Relaxed surfaces of Ga2SbAs (I-42d)

Miller indices refer to the conventional cell with roughly a = 6.0 Å, c = 11.9 Å. A slab's termination, or an adsorbate's site, needn't be the most stable one. Unless it was free, the lattice is the bulk crystal's, which may come from another functional.

A (102) slab with H added as an adsorbate (8 As, 16 Ga, 1 H and 8 Sb atoms, net moment 0.3 μB), relaxed in RPBE with the first 16 atoms held:
33
Lattice="6.0523 0 0 0 17.0795 0 0 0 20.8882" pbc="T T F"
Sb 0.035 17.063 5.64
Sb 6.044 12.757 5.671
As 0.062 4.306 5.78
As 0.005 8.534 5.804
Ga 4.861 2.258 6.418
Ga 4.945 6.393 6.462
Ga 4.71 14.941 6.546
Ga 4.796 10.539 6.578
Ga 1.348 8.623 7.948
Ga 1.213 4.267 8.029
Ga 1.477 12.782 7.968
Ga 1.345 16.961 8.037
Sb 2.877 6.398 8.148
Sb 2.878 2.128 8.199
As 2.873 10.652 8.178
As 2.873 14.917 8.236
As 5.896 17.046 10.142
As 5.912 4.261 10.203
Sb 5.915 8.547 10.235
Sb 6.022 12.773 10.245
Ga 4.496 2.112 10.416
Ga 4.378 6.308 10.432
Ga 4.21 10.708 10.373
Ga 4.368 14.956 10.351
Ga 1.783 4.364 11.799
Ga 1.68 17.026 11.83
Ga 1.938 8.529 11.919
Ga 1.448 12.506 12.513
As 3.049 6.368 12.571
As 3.112 10.598 12.594
Sb 3.02 2.135 12.715
Sb 2.979 14.851 12.653
H 0.503 12.533 13.783

A (102) slab with H added as an adsorbate (8 As, 16 Ga, 1 H and 8 Sb atoms), relaxed in RPBE with the first 16 atoms held:
33
Lattice="6.0523 0 0 0 17.0795 0 0 0 20.8882" pbc="T T F"
Sb 0.035 17.063 5.64
Sb 6.044 12.757 5.671
As 0.062 4.306 5.78
As 0.005 8.534 5.804
Ga 4.861 2.258 6.418
Ga 4.945 6.393 6.462
Ga 4.71 14.941 6.546
Ga 4.796 10.539 6.578
Ga 1.348 8.623 7.948
Ga 1.213 4.267 8.029
Ga 1.477 12.782 7.968
Ga 1.345 16.961 8.037
Sb 2.877 6.398 8.148
Sb 2.878 2.128 8.199
As 2.873 10.652 8.178
As 2.873 14.917 8.236
As 5.869 4.198 10.201
Sb 5.865 8.547 10.225
Sb 5.904 12.792 10.193
As 5.9 17.065 10.159
Ga 4.37 15.029 10.345
Ga 4.458 2.078 10.431
Ga 4.45 6.273 10.354
Ga 4.208 10.679 10.355
Ga 1.642 4.124 11.856
Ga 1.653 17.013 11.876
Ga 1.757 8.773 11.995
Ga 1.821 12.707 11.984
As 2.708 6.404 12.229
As 3.111 10.681 12.672
Sb 3.018 2.083 12.813
Sb 3.076 14.936 12.771
H 3.576 6.294 13.489

A (102) slab with H added as an adsorbate (8 As, 16 Ga, 1 H and 8 Sb atoms), relaxed in RPBE with the first 16 atoms held:
33
Lattice="6.0523 0 0 0 17.0795 0 0 0 20.8882" pbc="T T F"
Sb 0.035 17.063 5.64
Sb 6.044 12.757 5.671
As 0.062 4.306 5.78
As 0.005 8.534 5.804
Ga 4.861 2.258 6.418
Ga 4.945 6.393 6.462
Ga 4.71 14.941 6.546
Ga 4.796 10.539 6.578
Ga 1.348 8.623 7.948
Ga 1.213 4.267 8.029
Ga 1.477 12.782 7.968
Ga 1.345 16.961 8.037
Sb 2.877 6.398 8.148
Sb 2.878 2.128 8.199
As 2.873 10.652 8.178
As 2.873 14.917 8.236
As 5.912 0.014 10.159
As 5.912 4.243 10.217
Sb 5.878 8.461 10.232
Sb 5.877 12.833 10.179
Ga 4.307 10.644 10.264
Ga 4.351 15.081 10.347
Ga 4.501 2.131 10.423
Ga 4.357 6.234 10.439
Ga 1.764 4.318 11.832
Ga 1.683 0.021 11.856
Ga 1.847 8.25 11.916
Ga 1.75 12.93 11.979
As 2.741 10.604 12.284
As 3.075 6.28 12.664
Sb 3.035 2.154 12.759
Sb 3.099 15.029 12.833
H 3.807 10.625 13.387

A (102) slab with H added as an adsorbate (8 As, 16 Ga, 1 H and 8 Sb atoms), relaxed in RPBE with the first 16 atoms held:
33
Lattice="6.0523 0 0 0 17.0795 0 0 0 20.8882" pbc="T T F"
Sb 0.035 17.063 5.64
Sb 6.044 12.757 5.671
As 0.062 4.306 5.78
As 0.005 8.534 5.804
Ga 4.861 2.258 6.418
Ga 4.945 6.393 6.462
Ga 4.71 14.941 6.546
Ga 4.796 10.539 6.578
Ga 1.348 8.623 7.948
Ga 1.213 4.267 8.029
Ga 1.477 12.782 7.968
Ga 1.345 16.961 8.037
Sb 2.877 6.398 8.148
Sb 2.878 2.128 8.199
As 2.873 10.652 8.178
As 2.873 14.917 8.236
As 5.875 17.03 10.147
As 5.869 4.307 10.209
Sb 5.901 8.521 10.243
Sb 5.9 12.775 10.194
Ga 4.582 2.127 10.344
Ga 4.334 14.993 10.349
Ga 4.335 6.33 10.447
Ga 4.236 10.643 10.351
Ga 1.631 4.624 11.861
Ga 1.522 16.785 11.922
Ga 1.884 8.56 11.957
Ga 1.811 12.616 11.988
Sb 2.678 2.15 12.336
As 3.102 10.605 12.624
As 3.044 6.449 12.661
Sb 3.078 14.855 12.822
H 3.586 2.141 13.802

A (102) slab with H added as an adsorbate (8 As, 16 Ga, 1 H and 8 Sb atoms), relaxed in RPBE with the first 16 atoms held:
33
Lattice="6.0523 0 0 0 17.0795 0 0 0 20.8882" pbc="T T F"
Sb 0.035 17.063 5.64
Sb 6.044 12.757 5.671
As 0.062 4.306 5.78
As 0.005 8.534 5.804
Ga 4.861 2.258 6.418
Ga 4.945 6.393 6.462
Ga 4.71 14.941 6.546
Ga 4.796 10.539 6.578
Ga 1.348 8.623 7.948
Ga 1.213 4.267 8.029
Ga 1.477 12.782 7.968
Ga 1.345 16.961 8.037
Sb 2.877 6.398 8.148
Sb 2.878 2.128 8.199
As 2.873 10.652 8.178
As 2.873 14.917 8.236
As 5.877 0.052 10.15
As 5.907 4.272 10.219
Sb 5.913 8.489 10.244
Sb 5.872 12.749 10.181
Ga 4.226 10.595 10.348
Ga 4.431 15.044 10.268
Ga 4.47 2.183 10.43
Ga 4.372 6.282 10.437
Ga 1.75 4.401 11.843
Ga 1.594 0.246 11.858
Ga 1.912 8.456 11.938
Ga 1.728 12.37 11.978
Sb 2.686 14.898 12.398
As 3.052 6.363 12.614
As 3.131 10.506 12.667
Sb 3.042 2.237 12.82
H 3.81 15.034 13.699

A (102) slab (8 As, 16 Ga and 8 Sb atoms), relaxed in RPBE with the first 16 atoms held:
32
Lattice="6.0523 0 0 0 17.0795 0 0 0 20.8882" pbc="T T F"
Sb 0.035 17.063 5.64
Sb 6.044 12.757 5.671
As 0.062 4.306 5.78
As 0.005 8.534 5.804
Ga 4.861 2.258 6.418
Ga 4.945 6.393 6.462
Ga 4.71 14.941 6.546
Ga 4.796 10.539 6.578
Ga 1.348 8.623 7.948
Ga 1.213 4.267 8.029
Ga 1.477 12.782 7.968
Ga 1.345 16.961 8.037
Sb 2.877 6.398 8.148
Sb 2.878 2.128 8.199
As 2.873 10.652 8.178
As 2.873 14.917 8.236
As 5.9 4.254 10.21
Sb 5.897 8.509 10.236
Sb 5.901 12.786 10.188
As 5.901 17.075 10.153
Ga 4.505 2.128 10.416
Ga 4.379 6.282 10.434
Ga 4.238 10.644 10.355
Ga 4.369 15.031 10.354
Ga 1.773 4.369 11.807
Ga 1.689 17.047 11.843
Ga 1.912 8.513 11.915
Ga 1.831 12.645 11.971
As 3.028 6.379 12.573
As 3.084 10.595 12.601
Sb 3.016 2.154 12.713
Sb 3.057 14.918 12.747

A (110) slab with H added as an adsorbate (4 As, 8 Ga, 1 H and 4 Sb atoms, net moment 0.8 μB), relaxed in RPBE with the first 8 atoms held:
17
Lattice="7.39 0 0 -2.4334 6.9779 0 0 0 20.9033" pbc="T T F"
Sb 1.328 6.959 5.687
As 6.153 3.476 5.76
Ga -0.994 5.844 6.442
Ga 3.967 2.544 6.561
Ga -0.059 2.777 7.889
Ga 2.284 6.137 8.11
Sb 7.275 0.088 8.226
As 2.348 3.578 8.172
As 3.61 0.036 10.235
Sb 6.063 3.583 10.192
Ga 3.495 2.588 10.257
Ga -1.269 6.314 10.526
Ga 0.164 2.266 11.997
Ga 2.511 6.45 12.333
Sb 2.395 3.636 12.485
As 4.971 6.91 12.676
H 1.689 6.966 13.586

A (110) slab with H added as an adsorbate (4 As, 8 Ga, 1 H and 4 Sb atoms, net moment 1 μB), relaxed in RPBE with the first 8 atoms held:
17
Lattice="7.39 0 0 -2.4334 6.9779 0 0 0 20.9033" pbc="T T F"
Sb 1.328 6.959 5.687
As 6.153 3.476 5.76
Ga -0.994 5.844 6.442
Ga 3.967 2.544 6.561
Ga -0.059 2.777 7.889
Ga 2.284 6.137 8.11
Sb 7.275 0.088 8.226
As 2.348 3.578 8.172
As 3.551 0.102 10.226
Ga 3.508 2.701 10.311
Sb 6.124 3.482 10.251
Ga -1.231 6.156 10.398
Ga 2.61 5.921 11.845
As 7.187 0.185 12.268
Ga -0.064 2.776 12.618
Sb 2.61 3.443 12.788
H -2.137 6.396 13.499

A (110) slab with H added as an adsorbate (4 As, 8 Ga, 1 H and 4 Sb atoms), relaxed in RPBE with the first 8 atoms held:
17
Lattice="7.39 0 0 -2.4334 6.9779 0 0 0 20.9033" pbc="T T F"
Sb 1.328 6.959 5.687
As 6.153 3.476 5.76
Ga -0.994 5.844 6.442
Ga 3.967 2.544 6.561
Ga -0.059 2.777 7.889
Ga 2.284 6.137 8.11
Sb 7.275 0.088 8.226
As 2.348 3.578 8.172
As 3.562 0.096 10.225
Ga 3.516 2.64 10.219
Sb 6.06 3.575 10.217
Ga -1.285 6.276 10.542
Ga 2.876 6.179 11.733
Ga -0.115 2.28 12.226
Sb 2.218 3.654 12.435
As 4.968 6.88 12.768
H 3.324 3.07 13.63

A (110) slab with H added as an adsorbate (4 As, 8 Ga, 1 H and 4 Sb atoms, net moment 0.1 μB), relaxed in RPBE with the first 8 atoms held:
17
Lattice="7.39 0 0 -2.4334 6.9779 0 0 0 20.9033" pbc="T T F"
Sb 1.328 6.959 5.687
As 6.153 3.476 5.76
Ga -0.994 5.844 6.442
Ga 3.967 2.544 6.561
Ga -0.059 2.777 7.889
Ga 2.284 6.137 8.11
Sb 7.275 0.088 8.226
As 2.348 3.578 8.172
As 3.549 0.122 10.172
Sb 6.08 3.584 10.213
Ga 3.497 2.667 10.274
Ga -1.289 6.294 10.521
Ga 0.204 2.258 11.974
Ga 2.542 6.578 12.176
As 4.952 6.924 12.702
Sb 2.586 3.049 12.813
H 2.164 4.927 12.782

A (110) slab (4 As, 8 Ga and 4 Sb atoms), relaxed in RPBE with the first 8 atoms held:
16
Lattice="7.39 0 0 -2.4334 6.9779 0 0 0 20.9033" pbc="T T F"
Sb 1.328 6.959 5.687
As 6.153 3.476 5.76
Ga -0.994 5.844 6.442
Ga 3.967 2.544 6.561
Ga -0.059 2.777 7.889
Ga 2.284 6.137 8.11
Sb 7.275 0.088 8.226
As 2.348 3.578 8.172
As 3.566 0.083 10.23
Sb 6.059 3.573 10.181
Ga 3.501 2.642 10.29
Ga -1.274 6.261 10.511
Ga 2.76 6.031 11.84
Ga 0.23 2.352 11.957
As 4.941 6.967 12.643
Sb 2.549 3.467 12.716
